Relaxed surfaces of CaIn2Se4 (Fddd)

Miller indices refer to the conventional cell with roughly a = 21.3 Å, b = 21.6 Å, c = 13.1 Å. A slab's termination, or an adsorbate's site, needn't be the most stable one. Unless it was free, the lattice is the bulk crystal's, which may come from another functional.

A (110) slab (16 Ca, 32 In and 64 Se atoms), relaxed in r2SCAN+rVV10 with the first 40 atoms held:
112
Lattice="13.4734 0 0 0 15.1195 0 0 0 29.2019" pbc="T T F"
In 2.16 3.268 11.896
In 11.313 10.828 11.896
In 8.408 3.938 12.539
In 5.065 11.498 12.539
Ca 5.053 0.369 12.67
Ca 8.421 7.929 12.67
Ca 11.789 0.276 12.764
Ca 1.684 7.836 12.764
In 11.802 4.267 12.895
In 1.672 11.827 12.895
In 4.576 4.936 13.538
In 8.897 12.496 13.538
Se 3.387 2.699 14.126
Se 10.086 2.728 14.127
Se 0.188 5.493 14.133
Se 6.995 5.538 14.083
Se 3.388 10.288 14.127
Se 10.086 10.258 14.126
Se 6.479 13.098 14.083
Se 13.285 13.053 14.133
Se 6.756 1.773 15.098
Se 13.455 1.772 15.069
Se 3.18 6.507 15.13
Se 9.847 6.556 15.084
Se 0.019 9.332 15.069
Se 6.717 9.333 15.098
Se 3.626 14.116 15.084
Se 10.293 14.067 15.13
In 12.265 7.112 15.676
In 1.208 14.672 15.676
In 8.433 0.206 16.335
In 5.04 7.766 16.335
Ca 1.684 4.167 16.496
Ca 8.421 4.167 16.496
Ca 5.053 11.727 16.496
Ca 11.789 11.727 16.496
In 5.04 0.568 16.658
In 8.433 8.128 16.658
In 12.265 1.222 17.316
In 1.208 8.782 17.316
Se 12.982 1.87 7.424
Se 10.605 6.422 7.399
Se 0.491 9.43 7.424
Se 2.868 13.981 7.399
Se 6.326 1.928 7.495
Se 7.147 9.488 7.495
Se 4.108 6.583 7.648
Se 9.366 14.142 7.648
In 4.84 0.068 8.492
In 8.634 7.627 8.492
In 11.429 0.131 8.654
In 1.32 0.547 8.709
In 2.044 7.691 8.654
In 12.154 8.107 8.709
In 8.013 0.833 9.199
Ca 11.767 4.139 9.189
In 5.46 8.393 9.199
Ca 1.707 11.699 9.189
Ca 5.192 4.233 9.283
Ca 8.281 11.793 9.283
Se 3.265 1.804 9.974
Se 10.208 9.364 9.974
Se 0.175 6.461 10.086
Se 13.298 14.021 10.086
Se 7.041 6.51 10.217
Se 6.432 14.07 10.217
Se 10.176 1.764 10.316
Se 3.298 9.324 10.316
Se 6.586 2.626 11.309
Se 3.35 5.53 11.334
Se 6.888 10.186 11.309
Se 10.123 13.089 11.334
Se 13.208 2.638 11.376
Se 10.159 5.559 11.368
Se 0.265 10.198 11.376
Se 3.314 13.119 11.368
Se 3.218 1.928 17.831
Se 6.727 6.486 17.841
Se 10.255 9.488 17.831
Se 6.746 14.046 17.841
Se 9.835 1.804 17.888
Se 13.447 6.547 17.907
Se 3.639 9.363 17.888
Se 0.027 14.106 17.907
Se 6.774 2.674 18.996
Se 3.158 5.61 19.041
Se 6.699 10.234 18.996
Se 10.315 13.17 19.041
Se 13.415 2.801 19.116
Se 9.879 5.541 19.075
Se 0.058 10.361 19.116
Se 3.594 13.101 19.075
Ca 1.865 0.386 19.869
Ca 11.609 7.945 19.869
Ca 8.371 0.274 20.059
In 4.693 3.747 20.117
Ca 5.102 7.834 20.059
In 8.78 11.307 20.117
In 11.449 3.95 20.451
In 2.024 11.51 20.451
In 8.097 4.302 20.593
In 5.377 11.862 20.593
In 1.484 4.518 20.703
In 11.989 12.078 20.703
Se 2.928 2.626 21.714
Se 6.1 5.481 21.671
Se 12.942 5.69 21.739
Se 10.545 10.186 21.714
Se 7.373 13.041 21.671
Se 0.531 13.25 21.739
Se 9.701 2.595 21.785
Se 3.772 10.154 21.785

A (211) slab (24 Ca, 48 In and 96 Se atoms), relaxed in r2SCAN+rVV10 with the first 56 atoms held:
168
Lattice="12.7135 0 0 1.5652 31.1711 0 0 0 25.7383" pbc="T T F"
Se 1.788 11.583 11.411
Se 8.14 11.571 11.395
Se 2.564 27.138 11.44
Se 8.926 27.123 11.427
Se 11.744 14.414 11.515
Se 6.135 29.909 11.508
Se 12.527 29.956 11.468
Se 5.352 14.371 11.559
In 0.352 6.003 12.044
Se 2.988 5.978 12.02
In 6.709 6.003 12.045
In 2.889 13.876 11.986
Se 3.81 21.608 11.983
In 6.446 21.637 11.984
Se 10.167 21.652 12.03
In 12.802 21.653 12.001
In 3.672 29.445 11.969
Se 9.345 6.026 12.071
Se 6.335 8.555 12.39
Se 12.735 8.567 12.378
Se 7.122 24.124 12.378
Se 13.513 24.142 12.362
In 9.774 13.203 12.594
In 10.556 28.789 12.594
Ca 5.965 1.173 12.821
Ca 3.178 8.966 12.821
Ca 12.322 1.218 12.869
Ca 9.535 9.011 12.869
Ca 6.748 16.803 12.869
Ca 13.105 16.848 12.918
Ca 3.961 24.596 12.869
Ca 10.318 24.641 12.918
In 6.509 12.611 13.145
In 7.292 28.196 13.144
Se 9.948 17.259 13.348
Se 2.77 1.672 13.377
Se 9.161 1.69 13.36
Se 3.548 17.246 13.36
In 3.481 4.161 13.737
Se 6.116 4.162 13.709
In 3.218 19.811 13.694
Se 6.938 19.788 13.667
In 9.574 19.811 13.693
Se 13.295 19.836 13.718
In 9.838 4.177 13.755
Se 12.473 4.206 13.756
In 0.68 11.938 13.752
In 1.463 27.54 13.769
Se 4.539 11.4 14.223
Se 10.931 11.443 14.179
Se 11.713 27.076 14.231
Se 1.781 14.231 14.327
Se 8.143 14.243 14.343
Se 5.322 27.029 14.27
Se 2.571 29.847 14.299
Se 8.923 29.862 14.312
Se 5.667 15.614 7.461
Se 11.959 15.575 7.53
Se 6.544 31.097 7.51
Se 12.783 31.153 7.526
Se 2.029 2.907 7.636
Se 2.705 18.517 7.591
Se 8.546 2.755 7.931
Se 9.269 18.322 7.865
Se 12.89 10.238 8.028
Se 13.407 25.762 8.044
Se 3.693 28.443 8.007
Se 10.505 28.418 8.047
Se 6.528 10.289 8.075
Se 9.816 12.833 8.121
Se 6.998 25.991 8.207
Se 3.408 12.839 8.284
In 12.637 1.843 8.542
In 10.904 26.056 8.525
In 13.337 17.462 8.561
In 4.452 26.214 8.595
In 2.663 10.545 8.677
In 9.028 10.586 8.687
In 6.474 1.636 8.775
In 7.197 17.261 8.774
Ca 13.68 28.67 9.037
In 3.254 1.006 9.069
Ca 12.849 13.155 9.058
Ca 6.624 13.251 9.051
In 3.961 16.674 9.055
Ca 7.791 28.807 9.137
Ca 3.271 5.083 9.308
Ca 10.166 20.613 9.329
Ca 3.887 20.686 9.268
Ca 9.56 5.048 9.365
Se 6.373 5.876 9.428
Se 12.695 5.876 9.438
Se 7.038 21.501 9.414
Se 13.412 21.451 9.451
In 9.771 0.698 9.588
In 10.477 16.268 9.579
Se 3.92 23.937 9.646
Se 3.336 8.308 9.688
Se 9.682 8.363 9.743
Se 10.207 23.902 9.656
In 5.975 8.468 9.779
In 12.317 8.467 9.775
In 1.289 24.006 9.79
In 7.576 24.07 9.801
Se 1.177 0.102 10.333
Se 4.722 2.716 10.441
Se 1.924 15.717 10.354
Se 5.448 18.364 10.417
Se 11.199 2.757 10.519
Se 8.21 15.533 10.517
Se 11.886 18.351 10.517
Se 9.078 31.12 10.544
Se 4.397 7.463 15.221
Se 8.073 10.281 15.221
Se 5.084 23.057 15.22
Se 8.77 25.865 15.194
Se 10.835 7.45 15.321
Se 11.562 23.097 15.297
Se 1.646 10.097 15.384
Se 2.393 25.712 15.405
In 8.707 1.744 15.937
In 2.281 1.808 15.949
In 3.966 17.347 15.964
In 10.308 17.346 15.959
Se 6.601 17.451 15.995
Se 6.076 1.912 16.082
Se 12.363 1.877 16.092
Se 12.947 17.506 16.051
In 5.806 9.546 16.16
In 6.512 25.116 16.15
Se 9.246 4.313 16.325
Se 2.871 4.363 16.287
Se 3.588 19.938 16.3
Se 9.91 19.938 16.31
Ca 6.117 5.201 16.409
Ca 13.012 20.731 16.43
Ca 6.723 20.766 16.373
Ca 12.396 5.128 16.47
Ca 10.058 28.178 16.601
In 12.322 9.14 16.683
Ca 9.659 12.563 16.688
Ca 3.435 12.659 16.68
In 13.029 24.808 16.67
Ca 4.168 28.315 16.702
In 9.086 8.553 16.964
In 9.809 24.178 16.963
In 7.255 15.227 17.051
In 0.906 15.269 17.061
In 13.396 30.771 17.144
In 2.947 8.351 17.178
In 3.646 23.971 17.196
In 6.944 30.929 17.213
Se 12.876 12.975 17.454
Se 10.85 30.994 17.531
Se 6.467 12.981 17.617
Se 2.876 0.052 17.694
Se 9.755 15.525 17.664
Se 3.393 15.576 17.71
Se 1.442 28.542 17.732
Se 7.344 28.567 17.691
Se 7.738 23.059 17.807
Se 7.014 7.492 17.873
Se 0.864 7.297 18.147
Se 1.54 22.907 18.102
Se 4.324 10.239 18.208
Se 5.065 25.832 18.212
Se 11.304 25.889 18.228
Se 10.616 10.2 18.277

A (110) slab (16 Ca, 32 In and 64 Se atoms), relaxed in r2SCAN+rVV10 with the first 48 atoms held:
112
Lattice="13.4734 0 0 0 15.1195 0 0 0 30.1373" pbc="T T F"
In 12.265 6.854 11.886
In 1.208 14.414 11.886
In 5.04 7.508 12.544
In 8.433 15.068 12.544
Ca 1.684 3.909 12.706
Ca 8.421 3.909 12.706
Ca 5.053 11.469 12.706
Ca 11.789 11.469 12.706
In 5.04 0.31 12.867
In 8.433 7.87 12.867
In 12.265 0.964 13.525
In 1.208 8.523 13.525
Se 9.847 1.52 14.118
Se 3.18 1.569 14.072
Se 6.756 6.303 14.104
Se 13.455 6.304 14.133
Se 3.626 9.08 14.118
Se 10.293 9.129 14.072
Se 0.019 13.864 14.133
Se 6.717 13.862 14.104
Se 6.995 2.538 15.118
Se 0.188 2.583 15.069
Se 10.086 5.348 15.075
Se 3.387 5.377 15.076
Se 6.479 10.097 15.118
Se 13.285 10.142 15.069
Se 3.388 12.908 15.075
Se 10.086 12.937 15.076
In 4.576 3.139 15.664
In 8.897 10.699 15.664
In 11.802 3.809 16.307
In 1.672 11.369 16.307
Ca 1.684 0.24 16.438
Ca 11.789 7.8 16.438
Ca 8.421 0.147 16.532
Ca 5.053 7.707 16.532
In 8.408 4.138 16.663
In 5.065 11.698 16.663
In 2.16 4.807 17.306
In 11.313 12.367 17.306
Se 3.35 2.57 17.894
Se 10.124 2.599 17.895
Se 6.549 5.364 17.901
Se 13.215 5.409 17.851
Se 10.124 10.129 17.894
Se 3.349 10.158 17.895
Se 6.925 12.924 17.901
Se 0.258 12.969 17.851
Se 0.487 9.993 7.435
Se 3.782 13.01 7.443
Se 12.899 2.452 7.485
Se 2.927 5.565 7.526
Se 9.757 5.621 7.451
Se 7.345 10.108 7.502
Se 10.497 13.053 7.511
In 7.91 3.443 8.168
In 1.472 3.598 8.441
In 11.952 11.165 8.5
In 5.362 11.249 8.626
In 11.325 4.174 8.81
In 1.995 11.682 8.771
In 8.751 11.828 9.036
Ca 8.411 7.679 9.087
Ca 5.032 0.005 9.25
Ca 1.671 7.752 9.243
Ca 11.543 0.28 9.402
In 4.421 4.889 9.572
Se 3.327 2.507 9.944
Se 6.836 5.327 10.112
Se 13.427 5.257 10.126
Se 3.544 10.046 10.115
Se 10.306 10.021 10.15
Se 0.046 12.857 10.083
Se 6.693 12.868 10.243
Se 9.908 2.572 10.254
Se 6.705 1.532 11.29
Se 0.053 1.551 11.317
Se 9.831 6.274 11.338
Se 0.002 9.114 11.312
Se 3.084 6.256 11.433
Se 6.724 9.137 11.36
Se 10.274 13.721 11.392
Se 3.624 13.771 11.369
Se 6.823 1.496 18.907
Se 10.14 6.382 18.933
Se 6.504 9.2 19
Se 13.329 9.182 19.077
Se 3.213 13.95 19.08
Se 10.088 13.908 19.052
Se 3.321 6.345 19.162
Se 0.106 1.707 19.323
In 5.673 14.386 19.64
Ca 5.303 3.909 20.019
Ca 8.44 11.475 20.013
Ca 11.682 4.007 20.081
In 8.082 7.412 20.143
Ca 1.614 11.498 20.068
In 11.86 0.061 20.487
In 1.366 7.536 20.451
In 11.486 7.982 20.551
In 1.938 0.405 20.739
In 4.861 8.105 20.692
In 7.853 1.006 21.297
Se 9.5 9.168 21.646
Se 7.022 13.654 21.721
Se 10.292 1.758 21.813
Se 3.568 2.3 21.752
Se 13.03 6.246 21.778
Se 6.356 6.299 21.753
Se 2.857 9.253 21.793
Se 0.254 13.811 21.783
Se 5.802 2.293 22.632

A (100) slab (8 Ca, 16 In and 32 Se atoms), relaxed in r2SCAN+rVV10 with the first 12 atoms held:
56
Lattice="12.7135 0 0 -5.5742 11.4264 0 0 0 25.6854" pbc="T T F"
Se 6.374 0.012 12.129
Se 3.591 5.722 12.149
Se 9.905 5.704 12.149
Se 7.122 11.414 12.129
Ca 6.748 5.713 12.744
Ca 9.535 0 12.81
Ca 0.391 5.713 12.81
Ca 3.178 0 12.876
Se 1.786 2.834 13.471
Se 8.138 2.836 13.491
Se -1.004 8.593 13.471
Se 5.358 8.59 13.491
Se 0.251 0.075 8.12
Se 3.824 5.735 8.084
Se 9.672 5.691 8.084
Se 0.531 11.352 8.12
Ca 3.178 0 8.156
Ca 6.748 5.713 8.194
In 7.139 1.382 10.042
In 6.357 10.044 10.042
Se 9.718 1.596 10.07
Se 0.191 4.117 10.122
In 10.302 4.076 10.115
In 3.982 4.153 10.144
In -3.2 7.273 10.144
Se 0.592 7.309 10.122
In 3.194 7.35 10.115
Se 3.778 9.831 10.07
In 0.612 1.646 10.234
In 0.171 9.781 10.234
Se 3.279 1.71 10.345
Se 6.594 3.895 10.301
Se 6.902 7.532 10.301
Se -2.497 9.716 10.345
Se 11.023 0.836 15.33
Se -1.171 4.761 15.254
Se 1.953 6.665 15.254
Se 2.473 10.59 15.33
In 6.935 1.586 15.414
In 6.561 9.84 15.414
In 0.204 2.527 15.474
In 3.428 3.227 15.503
Se 5.392 4.854 15.499
Se 8.104 6.573 15.499
In -2.646 8.199 15.503
In 0.578 8.9 15.474
Se 4.532 0.874 15.557
In 9.045 4.158 15.556
In 4.451 7.268 15.556
Se -3.749 10.553 15.557
Ca 0.391 5.713 17.363
Ca 9.535 0 17.516
Se 8.201 2.621 17.51
Se 1.695 3.112 17.527
Se -0.913 8.314 17.527
Se 5.295 8.805 17.51

A (210) slab (24 Ca, 48 In and 96 Se atoms), relaxed in r2SCAN+rVV10 with the first 84 atoms held:
168
Lattice="13.4734 0 0 -6.7367 24.0281 0 0 0 30.492" pbc="T T F"
In 8.433 9.899 11.775
In -5.065 21.902 11.796
In 1.208 10.726 12.194
In 2.16 22.74 12.195
Se -0.019 3.366 12.266
Se 6.756 3.376 12.293
Se -3.387 15.404 12.278
Se 3.388 15.376 12.286
Se -3.18 11.473 12.523
Se -0.258 23.483 12.524
Se 3.626 11.441 12.582
Se 6.549 23.456 12.586
Ca 1.684 18.131 12.809
Ca 1.684 6.088 12.868
Ca 8.421 6.088 12.868
Ca -5.053 18.073 12.927
Se -0.188 12.749 13.15
Se 3.626 0.736 13.154
Se 10.293 0.704 13.213
Se 6.479 12.721 13.211
Se 6.756 8.8 13.442
Se -3.349 20.829 13.449
In 1.208 1.45 13.541
Se -0.019 8.811 13.47
In 8.897 13.464 13.54
Se 3.35 20.801 13.458
In 1.672 14.302 13.94
In 8.433 2.278 13.961
In 5.04 2.723 14.153
In 5.065 14.726 14.174
In 12.265 3.55 14.573
In -2.16 15.564 14.574
Se 6.755 20.218 14.644
Se 3.387 8.228 14.656
Se 10.086 8.2 14.664
Se -0.019 20.228 14.671
Se 3.18 4.297 14.901
Se 0.258 16.307 14.902
Se 9.847 4.265 14.96
Se 6.925 16.28 14.964
Ca -1.684 10.955 15.187
Ca -1.684 22.94 15.246
Ca 5.053 22.94 15.246
Ca 5.053 10.897 15.305
Se 0.188 5.573 15.528
Se 3.11 17.588 15.532
Se 6.995 5.546 15.59
Se -3.556 17.556 15.591
Se 0.019 1.635 15.848
Se 6.717 1.624 15.82
Se -3.35 13.625 15.836
Se 3.349 13.653 15.828
In 4.576 6.289 15.918
In 5.529 18.302 15.919
In -1.672 7.126 16.318
In -1.697 19.13 16.339
In 1.697 19.575 16.531
In 8.408 7.55 16.552
Se 3.388 1.024 17.043
Se 10.086 1.052 17.034
In 2.16 8.388 16.952
Se 6.718 13.042 17.022
Se 0.019 13.052 17.05
In -5.529 20.403 16.951
Se -0.258 9.131 17.281
Se 6.549 9.104 17.342
Se -3.11 21.117 17.338
Se 3.556 21.149 17.279
Ca 1.684 3.779 17.565
Ca 1.684 15.764 17.624
Ca 8.421 15.764 17.624
Ca 8.421 3.721 17.683
Se 10.363 10.412 17.91
Se 6.549 22.425 17.906
Se 3.556 10.38 17.969
Se -0.258 22.398 17.968
Se 3.35 6.449 18.214
Se 10.124 6.477 18.206
Se 0.019 18.477 18.199
Se 6.718 18.487 18.226
In 7.945 11.126 18.297
In 2.16 23.141 18.297
In 1.697 11.954 18.717
In -5.065 23.978 18.696
Se 9.843 5.341 7.225
Se 0.211 17.424 7.341
Se 2.914 5.759 7.544
Se 7.277 17.644 7.508
Se 3.958 14.94 8.344
Se -0.368 2.742 8.433
Se 6.11 3.08 8.385
Se -3.274 14.234 8.443
Ca -4.861 19.952 8.646
Ca 1.639 8.079 8.832
In 1.862 16.289 8.891
In 8.139 4.596 8.998
In 11.462 4.735 9.044
In 8.823 16.159 9.131
In 1.489 4.325 9.152
In 5.41 16.991 9.21
In 4.776 5.203 9.372
In -0.869 17.909 9.602
Se 0.04 10.435 9.838
Se -3.395 22.407 9.817
Se 3.481 22.779 9.914
Se 6.648 10.767 9.982
Se 3.431 18.47 10.001
Se 6.809 6.554 10.126
Se -0.178 6.34 10.189
Se -3.34 18.273 10.244
Ca 5.126 1.562 10.67
Se 9.769 7.904 10.715
Ca 5.189 13.417 10.697
Ca -1.739 13.574 10.686
Se 0.32 19.963 10.737
Ca 11.7 1.402 10.765
Se 9.883 3.801 10.899
Se 6.929 19.901 10.921
Se 3.202 3.866 11.028
Se 3.279 7.714 10.988
Se 0.251 15.937 10.954
Se 6.919 15.906 11.012
In 4.44 20.666 11.046
In -1.366 8.675 11.247
In 5.065 9.433 11.535
In -1.623 21.37 11.56
In 5.034 0.392 18.983
In -1.674 12.428 18.953
In 11.462 1.191 19.241
In 5.37 13.184 19.242
Se 6.952 5.941 19.465
Se -3.48 14.117 19.504
Se -3.549 17.984 19.461
Se 6.863 2.055 19.557
Se 0.19 6.036 19.591
Se 3.152 18.048 19.593
Se 0.342 1.954 19.73
Ca 5.011 20.383 19.705
Ca 5.028 8.272 19.758
Ca -1.578 8.473 19.789
Se 3.028 13.941 19.788
Ca -1.733 20.414 19.848
Se 3.322 3.293 20.298
Se 6.549 15.502 20.312
Se 10.298 3.466 20.37
Se 0.057 15.311 20.374
Se -0.089 11.092 20.513
Se -3.318 23.09 20.514
Se 3.39 23.384 20.638
Se 6.76 11.402 20.652
In 5.346 4.625 21.113
In -1.957 16.693 21.127
In 8.223 17.527 21.342
In 1.981 5.239 21.449
In 8.636 5.506 21.369
In -1.337 5.104 21.479
In 4.713 17.102 21.459
In 1.385 17.28 21.489
Ca 8.491 1.725 21.717
Ca 8.372 13.769 21.669
Se 4.014 6.757 22.058
Se 10.487 7.075 22.12
Se -0.63 18.814 22.095
Se 6.355 19.096 22.066
Se -3.822 16.093 22.945
Se 7.189 4.062 22.956
Se 0.321 4.468 23.254
Se 3.079 16.52 23.27

A (100) slab (16 Ca, 32 In and 64 Se atoms), relaxed in r2SCAN+rVV10 with the first 24 atoms held:
112
Lattice="13.4734 0 0 0 21.5639 0 0 0 25.7514" pbc="T T F"
Se 13.454 0.008 12.195
Se 3.35 5.404 12.215
Se 10.124 5.383 12.195
Se 0.019 10.769 12.215
Se 6.717 10.79 12.195
Se 3.388 16.165 12.195
Se 10.086 16.186 12.215
Se 6.755 21.55 12.215
Ca 1.684 8.086 12.81
Ca 8.421 18.868 12.81
Ca 5.053 2.695 12.876
Ca 11.789 2.695 12.876
Ca 8.421 8.086 12.942
Ca 5.053 13.477 12.876
Ca 11.789 13.477 12.876
Ca 1.684 18.868 12.942
Se 6.755 5.404 13.537
Se 10.086 10.769 13.537
Se 0.019 16.186 13.537
Se 3.35 21.55 13.537
Se 10.124 0.008 13.557
Se 13.454 5.383 13.557
Se 3.388 10.79 13.557
Se 6.717 16.165 13.557
Se 6.489 0.293 8.124
Ca 11.769 2.567 8.098
Se 10.295 5.107 8.114
Se 10.043 16.014 8.138
Ca 5.098 2.847 8.249
Se 3.466 5.489 8.161
Se 0.232 10.573 8.181
Se 6.82 10.746 8.17
Se 3.117 16.384 8.236
Ca 1.531 18.775 8.222
Se 13.403 21.519 8.184
Ca 1.871 8.2 8.26
Se 7.101 7.396 10
In 8.543 5.284 10.131
In 5.165 10.847 10.079
In 5.021 16.345 10.113
In 11.021 17.314 10.058
Se 6.859 18.117 10.109
Se 9.744 19.61 10.053
In 1.582 0.321 10.232
In 7.866 1.134 10.201
In 2.165 4.419 10.192
In 11.758 5.639 10.233
In 12.29 9.668 10.191
In 8.45 10.872 10.15
In 1.157 12.021 10.203
Se 3.544 12.852 10.249
Se 13.193 14.177 10.222
In 8.971 14.823 10.152
In 5.637 20.342 10.165
Se 10.324 1.833 10.302
Se 3.419 2.08 10.314
Se 13.297 3.442 10.252
Se 0.216 7.277 10.294
Se 9.969 8.691 10.287
Se 6.477 14.204 10.266
In 1.613 15.835 10.321
Se 3.111 19.766 10.292
Se 6.701 3.508 10.403
In 4.742 6.617 10.381
Se 3.422 8.882 10.438
Se 10.313 12.59 10.374
Se 0.032 18.07 10.437
In 11.707 21.096 10.385
Se 3.337 7.288 15.315
Se 10.141 14.29 15.349
Se 13.419 19.664 15.314
Se 6.529 1.808 15.378
In 1.755 5.053 15.43
In 5.135 10.314 15.366
Se 6.518 12.615 15.449
Se 13.423 12.861 15.437
In 12.099 17.399 15.37
In 2.212 1.239 15.549
Se 13.297 2.07 15.503
Se 3.649 3.395 15.53
Se 10.365 3.422 15.486
Se 0.257 8.984 15.459
In 1.786 11.103 15.52
Se 3.545 14.224 15.499
In 5.084 16.42 15.518
Se 3.152 18.059 15.458
Se 6.872 19.473 15.464
In 8.392 0.09 15.601
In 7.871 4.041 15.599
In 11.821 5.563 15.638
Se 9.983 7.335 15.643
In 11.205 9.56 15.587
In 8.976 11.916 15.55
In 1.204 15.201 15.559
In 8.299 16.065 15.621
In 4.552 20.45 15.56
In 11.677 0.066 15.672
In 5.821 6.532 15.694
Se 7.098 8.828 15.698
Se 9.74 18.177 15.752
Se 0.251 5.602 17.515
Ca 1.838 7.993 17.529
Ca 11.744 13.629 17.502
Ca 1.497 18.982 17.492
Se 6.799 5.232 17.614
Se 3.439 10.737 17.568
Se 10.353 11.075 17.627
Se 6.546 15.889 17.637
Se 13.376 16.271 17.59
Se 3.136 21.355 17.571
Se 10.022 21.528 17.581
Ca 5.073 13.349 17.653
